Relaxed surfaces of Na15Al7Sn4Mg4O30 (C2)

Miller indices refer to the conventional cell with roughly a = 5.2 Å, b = 9.0 Å, c = 26.9 Å, beta = 97.4°. A slab's termination, or an adsorbate's site, needn't be the most stable one. Unless it was free, the lattice is the bulk crystal's, which may come from another functional.

A (001) slab (14 Al, 8 Mg, 30 Na, 60 O and 8 Sn atoms), relaxed in r2SCAN:
120
Lattice="5.1924 0 0 0 8.9956 0 0 0 41.5448" pbc="T T F"
Na 4.272 7.414 7.57
Na 4.265 1.626 7.706
Na 0.982 4.563 7.692
O 2.556 1.602 9.047
O 0.113 3.015 9.017
O 5.138 6.056 9.001
O 2.719 7.493 9.045
O 5.088 8.917 8.997
O 2.565 4.387 9.057
Sn 1.716 0.003 9.973
Al 1.742 2.982 10.091
Sn 4.312 4.492 10.076
Mg 1.738 6.014 10.083
Mg 4.311 1.49 10.244
Al 4.304 7.509 10.188
O 0.755 7.536 11.136
O 0.932 1.556 11.16
O 3.367 3.022 11.203
O 0.886 4.403 11.168
O 3.532 6.07 11.189
O 3.46 8.895 11.2
Na 0.014 0.014 12.793
Na 2.573 1.511 12.793
Na 0.005 2.97 12.795
Na 2.594 4.517 12.788
Na 0.001 6.016 12.788
Na 2.572 7.465 12.785
O 4.26 1.573 14.401
O 1.827 3.015 14.41
O 4.291 4.401 14.402
O 1.662 6.071 14.402
O 4.426 7.512 14.407
O 1.693 8.898 14.404
Mg 0.863 1.497 15.484
Al 3.458 2.997 15.479
Sn 0.862 4.495 15.483
Mg 3.46 5.995 15.48
Al 0.862 7.495 15.483
Sn 3.459 8.993 15.48
O 2.66 1.573 16.557
O 5.089 3.014 16.558
O 2.628 4.402 16.558
O 0.064 6.072 16.558
O 2.493 7.512 16.556
O 0.031 8.899 16.559
Na 1.711 0.006 18.171
Na 4.342 1.51 18.172
Na 1.733 2.975 18.172
Na 4.306 4.504 18.171
Na 1.747 6.008 18.172
Na 4.328 7.473 18.172
O 3.46 -0.001 19.793
O 0.865 1.495 19.796
O 3.463 2.997 19.802
O 0.864 4.497 19.793
O 3.461 5.993 19.796
O 0.867 7.494 19.802
Al 2.596 1.497 20.772
Al 0 2.999 20.772
Al 2.596 4.493 20.772
Al 0 5.994 20.772
Al 2.596 7.497 20.773
Al 0 8.991 20.772
O 4.328 1.495 21.749
O 1.729 2.997 21.742
O 1.731 5.993 21.749
O 4.325 7.494 21.742
O 1.732 -0.001 21.752
O 4.328 4.497 21.752
Na 3.483 0.006 23.373
Na 0.849 1.51 23.373
Na 3.46 2.975 23.373
Na 0.886 4.504 23.373
Na 3.446 6.007 23.373
Na 0.863 7.473 23.373
O 2.532 1.574 24.986
O 0.103 3.014 24.988
O 2.565 4.401 24.986
O 5.128 6.071 24.988
O 2.7 7.512 24.987
O 5.16 8.9 24.987
Mg 4.329 1.497 26.065
Al 1.734 2.997 26.062
Sn 4.33 4.495 26.065
Mg 1.733 5.995 26.06
Al 4.33 7.495 26.065
Sn 1.734 8.993 26.062
O 0.934 1.574 27.143
O 3.363 3.014 27.138
O 0.903 4.4 27.141
O 3.529 6.071 27.143
O 0.769 7.513 27.135
O 3.497 8.899 27.142
Na 2.591 7.467 28.749
Na 0.003 0.019 28.757
Na 2.596 1.518 28.756
Na 0.024 2.968 28.76
Na 2.582 4.511 28.751
Na 0.023 6.009 28.752
O 4.329 4.397 30.345
O 4.422 7.52 30.342
O 4.256 1.572 30.355
O 1.841 3.038 30.409
O 1.664 6.054 30.385
O 1.71 8.901 30.376
Mg 3.478 5.988 31.3
Al 3.485 3.011 31.357
Mg 0.858 1.516 31.462
Al 0.855 7.48 31.454
Sn 3.476 8.99 31.468
Sn 0.881 4.501 31.572
O 2.65 1.558 32.544
O 5.07 2.995 32.499
O 2.7 4.419 32.548
O 0.04 6.1 32.498
O 2.483 7.513 32.527
O 0.032 8.885 32.488
Na 3.523 6.124 33.839
Na 1.615 0.066 33.853
Na 3.517 2.916 33.975

A (001) slab (7 Al, 4 Mg, 15 Na, 30 O and 4 Sn atoms), relaxed in r2SCAN with the first 36 atoms held:
60
Lattice="5.1924 0 0 2.5962 4.4978 0 0 0 39.9236" pbc="T T F"
O 2.53 1.575 12.604
O 5.293 3.016 12.604
O 2.562 4.403 12.604
Mg 4.326 1.498 13.681
Al 1.732 2.999 13.681
Sn 4.328 4.497 13.681
O 0.93 1.575 14.758
O 3.361 3.016 14.752
O 6.091 4.402 14.762
Na 5.193 0.02 16.371
Na 2.596 1.529 16.371
Na 5.192 2.959 16.371
O 4.262 1.574 17.984
O 1.833 3.016 17.99
O 4.293 4.403 17.98
Mg 0.866 1.498 19.061
Al 3.462 3 19.062
Sn 6.058 4.496 19.061
O 2.662 1.574 20.139
O 5.091 3.016 20.133
O 2.63 4.403 20.143
Na 1.731 0.02 21.752
Na 4.327 1.528 21.752
Na 1.731 2.959 21.752
O 5.993 1.574 23.365
O 3.564 3.016 23.371
O 6.024 4.403 23.361
Mg 2.597 1.498 24.442
Al 5.193 3 24.442
Sn 2.597 4.496 24.442
O 4.393 1.574 25.52
O 6.822 3.016 25.514
O 4.361 4.403 25.524
Na 3.462 0.02 27.133
Na 6.058 1.529 27.133
Na 3.462 2.959 27.133
O 3.462 0.001 7.57
O 0.867 1.498 7.57
O 3.465 3 7.569
Al 0.002 0 8.317
Al 2.599 1.5 8.317
Al 5.194 2.999 8.317
O 4.327 1.499 9.4
O 1.731 2.998 9.393
O 4.327 4.497 9.405
Na 3.481 0.006 10.96
Na 6.043 1.512 10.961
Na 3.457 2.979 10.961
O 2.533 1.579 28.779
O 5.296 3.014 28.785
O 2.56 4.4 28.776
Mg 4.329 1.498 29.841
Al 1.731 2.999 29.84
Sn 4.327 4.496 29.841
O 0.933 1.573 30.936
O 3.362 3.017 30.935
O 6.092 4.403 30.936
Na 5.172 0.009 32.543
Na 2.617 1.511 32.542
Na 5.195 2.974 32.542

A (11-4) slab (21 Al, 12 Mg, 45 Na, 90 O and 12 Sn atoms), relaxed in r2SCAN with the first 69 atoms held:
180
Lattice="5.1933 0 0 -1.7345 30.6414 0 0 0 26.4376" pbc="T T F"
O 4.327 4.52 11.126
O 0.763 10.7 11.131
O 2.495 16.86 11.15
O -0.968 23.019 11.167
O 0.762 29.174 11.183
O -0.066 8.113 11.332
O 1.664 14.268 11.348
O 3.394 20.428 11.366
O -0.07 26.588 11.383
O 3.463 2.079 11.473
Na 0.883 5.939 11.91
Mg 1.729 9.015 11.925
Na 2.62 12.087 11.948
Mg 3.459 15.174 11.943
Al -0.002 2.933 11.952
Na -0.843 18.247 11.965
Mg -0.004 21.334 11.961
Na 0.887 24.406 11.983
Mg 1.726 27.493 11.979
Na 2.595 30.563 12.006
O 1.731 3.78 12.426
O 3.526 9.987 12.382
O 0.064 16.147 12.398
O 1.794 22.307 12.416
O 3.524 28.47 12.437
O 0.864 1.353 12.787
O 2.56 7.295 12.791
O 4.29 13.459 12.812
O 0.827 19.619 12.83
O 2.558 25.778 12.846
Na 3.458 5.192 13.243
Sn 4.325 8.281 13.234
Al 2.593 2.201 13.259
Na 0.015 11.356 13.251
Sn 0.862 14.441 13.25
Na 1.746 17.516 13.269
Sn 2.592 20.601 13.268
Na 3.476 23.676 13.286
Sn -0.87 26.761 13.285
Na 0.013 29.846 13.284
O 4.325 3.052 13.737
O 0.898 9.175 13.843
O 2.627 15.335 13.86
O -0.836 21.494 13.878
O 0.895 27.653 13.896
O 0.097 6.618 13.997
O 1.827 12.777 14.015
O 3.557 18.936 14.033
O 3.46 0.616 14.089
O 0.095 25.096 14.051
Na 0.848 4.475 14.521
Al 1.73 7.547 14.542
Na 2.561 10.638 14.533
Al 0.002 1.466 14.569
Al 3.462 13.707 14.559
Na -0.902 16.797 14.55
Al -0.001 19.867 14.577
Na 0.828 22.956 14.568
Al 1.729 26.027 14.594
Na 2.573 29.11 14.595
O 1.731 2.32 15.048
O 3.361 8.5 15.053
O -0.101 14.66 15.072
O 1.63 20.819 15.09
O 3.36 26.975 15.105
O 2.531 5.913 15.254
O 4.261 12.068 15.27
O 0.798 18.228 15.288
O 2.527 24.388 15.305
O 2.759 10.245 7.447
O -0.693 16.441 7.462
O 1.034 22.61 7.48
O 2.762 28.765 7.493
Na 1.952 2.147 7.775
O 1.13 4.273 7.791
Na 3.61 8.189 7.78
Na 0.208 14.4 7.768
Na 1.939 20.563 7.786
Na 3.668 26.699 7.799
Mg 4.37 11.075 8.088
Mg 0.914 17.266 8.115
Mg 2.643 23.424 8.137
Mg -0.82 29.56 8.159
O 2.474 0.069 8.529
Al 2.629 4.863 8.482
O 0.742 12.212 8.467
O 2.481 18.397 8.491
O -0.986 24.562 8.511
O 4.068 5.892 8.555
O -0.004 9.449 8.899
O 1.734 15.642 8.916
O 3.463 21.805 8.935
O 3.517 3.396 9.001
O 0 27.952 8.953
Sn 1.749 10.513 9.153
Sn 3.488 16.692 9.171
Sn 0.024 22.849 9.192
Sn 1.755 28.983 9.21
Al 0.024 4.332 9.309
Na 0.789 7.375 9.279
Na 2.568 13.59 9.306
Na -0.896 19.752 9.326
Na 0.827 25.888 9.348
Na 4.306 1.338 9.357
O 3.474 11.416 9.923
O 0.014 17.595 9.947
O 1.736 5.235 10.025
O 1.741 23.759 9.964
O 3.468 29.909 9.981
O 2.702 8.835 10.084
O -0.755 15.014 10.097
O 0.975 21.177 10.114
O 2.706 27.331 10.131
O 0.869 2.778 10.231
Na -0.031 12.866 10.527
Na 1.711 0.638 10.615
Na 3.435 6.721 10.591
Al 4.336 9.77 10.587
Al 0.877 15.933 10.604
Na 1.701 19.028 10.553
Al 2.607 22.089 10.627
Na 3.428 25.173 10.582
Al 2.601 3.588 10.74
Al -0.857 28.228 10.653
O -0.888 30.559 15.413
Al 2.58 0.764 15.723
Na 3.482 3.741 15.747
Mg 4.325 6.848 15.741
Na 0.019 9.839 15.825
Mg 0.86 13.002 15.757
Na 1.75 15.999 15.84
Mg 2.59 19.163 15.776
Mg -0.881 25.332 15.806
Na 3.476 22.162 15.85
Na 0.009 28.263 16.028
O 4.355 1.759 16.304
O 0.913 7.757 16.401
O 2.64 13.898 16.429
O -0.823 20.051 16.446
O 0.911 26.169 16.41
O 1.802 29.93 16.463
O 0.004 5.031 16.628
O 1.735 11.156 16.644
O 3.467 17.305 16.66
O -0.007 23.455 16.661
Al 5.127 0.293 17.069
Na 0.981 2.984 17.142
Na 2.684 9.094 17.134
Sn 1.718 6.051 17.23
Sn 3.449 12.186 17.241
Na -0.775 15.246 17.157
Na 0.958 21.41 17.181
Sn -0.015 18.341 17.257
Sn 1.704 24.492 17.267
Na 2.446 27.598 17.354
O 1.703 0.852 17.586
O 3.454 7.028 17.742
O -0.008 13.154 17.762
O 1.722 19.302 17.78
O 3.439 25.445 17.822
O 2.899 4.429 18.025
O -0.551 10.541 18.046
Al 4.31 5.504 18.133
Al 0.85 11.633 18.149
O 1.18 16.686 18.061
O 2.899 22.816 18.058
Al 1.052 30.101 18.115
Al 2.58 17.781 18.164
Al -0.898 23.912 18.165
O 0.295 28.615 18.387
O 4.291 0.206 18.674
Na 3.336 2.226 18.685
Na -0.119 8.312 18.731
Na 1.62 14.453 18.731
Na 3.35 20.608 18.742
O 0.549 6.087 18.949
O 2.286 12.211 18.963
O 4.016 18.358 18.98
O 0.545 24.433 19.003
Na -0.131 26.633 19.086

A (111) slab (21 Al, 12 Mg, 45 Na, 90 O and 12 Sn atoms), relaxed in r2SCAN with the first 60 atoms held:
180
Lattice="5.1933 0 0 0.8667 27.756 0 0 0 27.4067" pbc="T T F"
Na 2.616 26.867 11.74
Na 0.864 4.534 11.811
Na 5.212 10.116 11.791
Na 4.347 15.702 11.781
Na 3.482 21.288 11.772
O 3.53 8.534 12.143
O 2.665 14.119 12.132
O 1.8 19.705 12.123
O 0.934 25.296 12.113
O 4.33 2.957 12.23
Al 2.598 2.024 12.493
Mg 1.733 7.523 12.507
Mg 0.866 13.109 12.497
Mg 5.194 18.695 12.488
Mg 4.329 24.281 12.479
O 5.131 6.466 12.725
O 4.265 12.047 12.716
O 3.399 17.633 12.707
O 2.533 23.219 12.697
O 0.869 1.081 12.757
Na 3.447 4.929 13.222
Na 2.565 10.513 13.205
Na 1.699 16.099 13.196
Na 0.834 21.685 13.187
Na 5.176 27.274 13.188
O 1.731 3.369 13.672
O 5.228 14.577 13.741
O 4.363 20.163 13.731
O 3.498 25.748 13.723
O 0.901 8.991 13.751
Al 5.193 2.429 13.935
Sn 3.463 13.514 13.941
Sn 2.598 19.1 13.931
Sn 1.733 24.685 13.921
Sn 4.329 7.928 13.951
O 3.463 1.496 14.2
O 2.564 6.918 14.335
O 1.698 12.509 14.324
O 0.832 18.095 14.315
O 5.161 23.68 14.304
Na 0.887 5.336 14.669
Na 5.221 10.928 14.682
Na 4.356 16.513 14.672
Na 3.49 22.099 14.663
Na 2.602 27.686 14.659
O 4.33 3.777 15.117
O 3.365 9.369 15.084
O 2.5 14.955 15.075
O 1.635 20.541 15.066
O 5.963 26.123 15.058
Al 2.601 2.834 15.381
Al 1.734 8.333 15.395
Al 0.87 13.919 15.386
Al 5.198 19.505 15.376
Al 4.332 25.09 15.365
O 0.866 1.893 15.642
O 3.563 18.462 15.648
O 2.698 24.048 15.639
O 5.294 7.291 15.667
O 4.428 12.876 15.658
Na 2.223 8.866 7.311
Na 1.375 14.449 7.319
Na 5.705 20.048 7.309
Na 3.019 3.169 7.417
Na 4.88 25.711 7.35
O 0.687 7.341 7.769
O 5.021 12.947 7.769
O 4.155 18.548 7.761
O 3.304 24.201 7.76
O 1.445 1.72 8.068
Mg 4.276 6.385 8.315
O 1.831 10.802 8.336
Mg 3.423 11.98 8.311
O 0.968 16.398 8.328
Mg 2.559 17.575 8.3
O 5.307 22.019 8.301
Mg 1.707 23.201 8.281
O 2.688 5.184 8.36
O 4.592 27.696 8.444
Al 5.141 0.98 8.668
Na 5.137 9.292 8.885
Na 4.281 14.875 8.887
Na 3.416 20.467 8.878
Na 2.558 26.095 8.887
Na 0.823 3.774 8.98
O 3.364 7.873 9.197
O 2.513 13.457 9.22
O 1.645 19.056 9.204
O 0.788 24.673 9.202
O 4.173 2.315 9.338
Sn 5.17 17.877 9.444
Sn 4.315 23.481 9.428
Sn 1.698 6.711 9.461
Sn 0.84 12.285 9.456
Al 2.547 1.286 9.657
O 4.307 11.254 9.947
O 3.441 16.852 9.938
O 2.583 22.458 9.913
O 5.165 5.671 9.96
O 0.857 0.285 10.052
Na 2.6 9.703 10.338
Na 1.734 15.286 10.333
Na 0.873 20.879 10.318
Na 3.458 4.179 10.379
Na 5.162 26.431 10.388
O 0.715 8.116 10.697
O 5.052 13.7 10.697
O 4.188 19.294 10.689
O 3.327 24.893 10.681
O 1.692 2.589 10.804
Al 4.343 7.121 11.137
Al 3.477 12.696 11.116
Al 2.615 18.283 11.106
Al 1.754 23.874 11.097
O 2.706 6.138 11.224
O 1.846 11.707 11.221
O 0.981 17.299 11.21
O 5.313 22.894 11.19
O 3.461 0.715 11.282
Al 5.202 1.651 11.256
Na 4.347 0.34 16.218
Na 3.415 5.784 16.235
Na 1.731 16.936 16.248
Na 0.868 22.527 16.241
Na 2.595 11.341 16.269
O 1.745 4.176 16.42
O 0.928 9.744 16.507
O 5.262 15.324 16.498
O 4.398 20.906 16.487
O 3.534 26.483 16.47
Al 5.213 3.199 16.705
Mg 4.341 8.698 16.807
Mg 3.474 14.285 16.796
Mg 2.608 19.874 16.786
Mg 1.742 25.454 16.782
O 3.457 2.265 17.002
O 2.534 7.725 17.033
O 1.668 13.295 17.047
O 0.803 18.878 17.037
O 5.128 24.453 17.018
Na 1.742 0.714 17.609
Na 0.836 6.159 17.6
Na 5.163 11.731 17.687
Na 4.296 17.335 17.664
Na 3.433 22.92 17.651
O 4.358 4.566 17.76
O 2.606 15.826 18.043
O 1.744 21.404 18.028
O 0.878 26.967 18.016
O 3.463 10.236 18.078
O 0.928 2.588 18.297
Al 2.645 3.603 18.262
Sn 1.761 9.08 18.405
Sn 0.895 14.691 18.389
Sn 5.224 20.279 18.378
Sn 4.358 25.847 18.372
O 5.204 8.034 18.587
O 4.338 13.632 18.595
O 3.473 19.216 18.587
O 2.605 24.784 18.573
Al 5.262 3.87 19.175
O 1.547 4.832 19.275
Al 4.373 9.375 19.411
Al 3.509 14.995 19.393
Al 2.645 20.582 19.383
Al 1.777 26.153 19.374
O 0.608 10.421 19.542
O 4.938 16.035 19.516
O 4.074 21.618 19.506
O 3.21 27.179 19.489
Na 3.967 1.061 19.702
O 3.753 3.244 19.792
Na 2.295 11.997 19.868
Na 1.419 17.604 19.879
Na 5.748 23.18 19.889
Na 3.053 6.301 19.98
O 1.2 19.854 20.048
O 5.53 25.409 20.034
O 2.932 8.622 20.061
O 2.065 14.261 20.054

A (010) slab (21 Al, 12 Mg, 45 Na, 90 O and 12 Sn atoms), relaxed in r2SCAN with the first 60 atoms held:
180
Lattice="5.1924 0 0 1.7301 26.7248 0 0 0 26.9295" pbc="T T F"
Al 0 0 11.95
O 3.464 0.97 11.947
Na 1.734 2.601 11.926
Al 3.461 5.291 11.948
Na 5.193 7.982 11.908
Al 1.731 10.672 11.949
Na 3.461 13.362 11.908
Al 5.192 16.053 11.949
Na 1.73 18.743 11.908
Al 3.462 21.434 11.948
Na 5.189 24.124 11.926
O 3.459 25.755 11.947
O 5.091 4.215 11.965
O 1.831 6.363 11.965
O 3.359 9.601 11.965
O 5.294 11.743 11.965
O 1.628 14.982 11.965
O 3.563 17.124 11.965
O 5.091 20.362 11.965
O 1.831 22.51 11.965
Al 2.596 0 13.444
O 0.864 0.98 13.448
O 2.63 4.214 13.352
Sn 0.864 5.291 13.445
O 4.293 6.372 13.35
O 0.899 9.59 13.352
Sn 4.327 10.672 13.445
O 2.562 11.753 13.352
O 4.36 14.971 13.352
Sn 2.596 16.053 13.445
O 6.023 17.134 13.352
O 2.629 20.352 13.35
Sn 6.058 21.434 13.445
O 4.292 22.511 13.352
O 6.058 25.745 13.448
Na 4.307 2.601 13.454
Na 2.596 7.981 13.466
Na 0.865 13.362 13.466
Na 4.326 18.744 13.466
Na 2.615 24.124 13.454
Al 0 0 14.945
O 3.461 0.976 14.944
Mg 3.462 5.291 14.945
Mg 1.731 10.672 14.944
Mg 5.192 16.053 14.944
Mg 3.46 21.434 14.945
O 3.461 25.748 14.944
Na 1.748 2.601 14.958
O 5.258 4.214 15.021
O 1.666 6.369 15.022
Na 5.192 7.982 14.975
O 3.527 9.594 15.021
O 5.127 11.75 15.021
Na 3.461 13.362 14.975
O 1.795 14.975 15.021
O 3.396 17.13 15.021
Na 1.73 18.743 14.975
O 5.256 20.356 15.022
O 1.664 22.511 15.021
Na 5.175 24.124 14.958
Na 2.753 7.894 7.108
Na 0.865 13.362 7.115
Na 4.17 18.831 7.108
Na 4.602 2.338 7.221
Na 2.32 24.387 7.221
O 2.282 4.378 7.347
O 5.755 9.75 7.336
O 2.873 11.628 7.35
O 4.05 15.097 7.35
O 1.168 16.975 7.336
O 4.64 22.346 7.347
O 4.594 6.26 7.363
O 2.328 20.464 7.363
O 1.1 0.856 7.617
O 5.823 25.868 7.617
Al 0.845 5.31 7.766
Al 4.316 10.685 7.759
Al 2.607 16.04 7.759
Al 6.078 21.415 7.766
Al 2.596 0 8.011
O 5.169 4.117 8.806
Sn 3.447 5.28 8.828
O 1.739 6.486 8.811
Na 5.211 7.995 8.847
O 3.439 9.488 8.789
Sn 1.722 10.668 8.82
O 5.203 11.863 8.802
O 1.72 14.861 8.802
Sn 5.2 16.056 8.82
O 3.483 17.237 8.789
Na 1.712 18.73 8.847
O 5.183 20.239 8.811
Sn 3.475 21.445 8.828
O 1.753 22.608 8.806
Na 1.767 2.627 8.917
Na 3.461 13.362 8.851
Na 5.155 24.098 8.917
Al 0 0 9.02
O 3.506 1.089 9.11
O 3.417 25.636 9.11
O 2.633 4.245 10.426
O 4.28 6.344 10.412
O 0.901 9.617 10.406
O 2.552 11.722 10.406
O 4.371 15.002 10.406
O 6.021 17.108 10.406
O 2.642 20.38 10.412
O 4.289 22.48 10.426
O 0.879 0.974 10.475
Na 4.354 2.626 10.513
Mg 0.86 5.3 10.541
Na 2.598 7.982 10.485
Mg 4.324 10.673 10.542
Na 0.865 13.362 10.488
Mg 2.598 16.051 10.542
Na 4.325 18.743 10.485
Mg 6.062 21.425 10.541
Na 2.569 24.099 10.513
O 6.044 25.75 10.475
Al 2.596 0 10.636
Al 2.596 0 16.303
O 0.866 0.977 16.342
O 6.057 25.748 16.342
Na 4.325 2.661 16.43
O 2.483 4.25 16.444
O 4.439 22.475 16.444
Na 2.598 24.064 16.43
Al 0.866 5.299 16.489
O 4.438 6.321 16.459
Na 2.591 7.987 16.489
O 0.752 9.631 16.453
Al 4.327 10.671 16.495
O 2.708 11.706 16.453
Na 0.865 13.362 16.488
O 4.214 15.018 16.453
Al 2.596 16.053 16.495
O 6.17 17.094 16.453
Na 4.331 18.738 16.489
O 2.484 20.403 16.459
Al 6.056 21.426 16.489
O 3.477 1.064 17.719
O 3.446 25.66 17.719
Al 0 0 17.894
O 5.203 4.165 17.867
O 1.713 6.393 17.868
O 3.476 9.554 17.867
O 5.176 11.784 17.864
O 1.746 14.941 17.864
O 3.446 17.171 17.867
O 5.209 20.331 17.868
O 1.719 22.559 17.867
Na 1.71 2.644 17.976
Na 5.212 24.081 17.976
Sn 3.46 5.286 18.08
Na 5.189 7.981 18.065
Sn 1.73 10.672 18.077
Na 3.461 13.362 18.059
Sn 5.192 16.053 18.077
Na 1.734 18.743 18.065
Sn 3.462 21.438 18.08
Al 2.596 0 18.877
O 1.083 0.853 19.224
O 5.839 25.872 19.224
Mg 0.865 5.281 19.317
Mg 4.327 10.673 19.315
Mg 2.595 16.051 19.315
Mg 6.058 21.443 19.317
O 2.492 4.155 19.466
O 4.42 6.372 19.492
O 0.767 9.571 19.485
O 2.692 11.768 19.485
O 4.23 14.957 19.485
O 6.156 17.154 19.485
O 2.503 20.353 19.492
O 4.43 22.57 19.466
Na 4.339 2.545 19.609
Na 2.584 24.18 19.609
Na 2.596 7.999 19.685
Na 0.865 13.362 19.683
Na 4.326 18.726 19.685
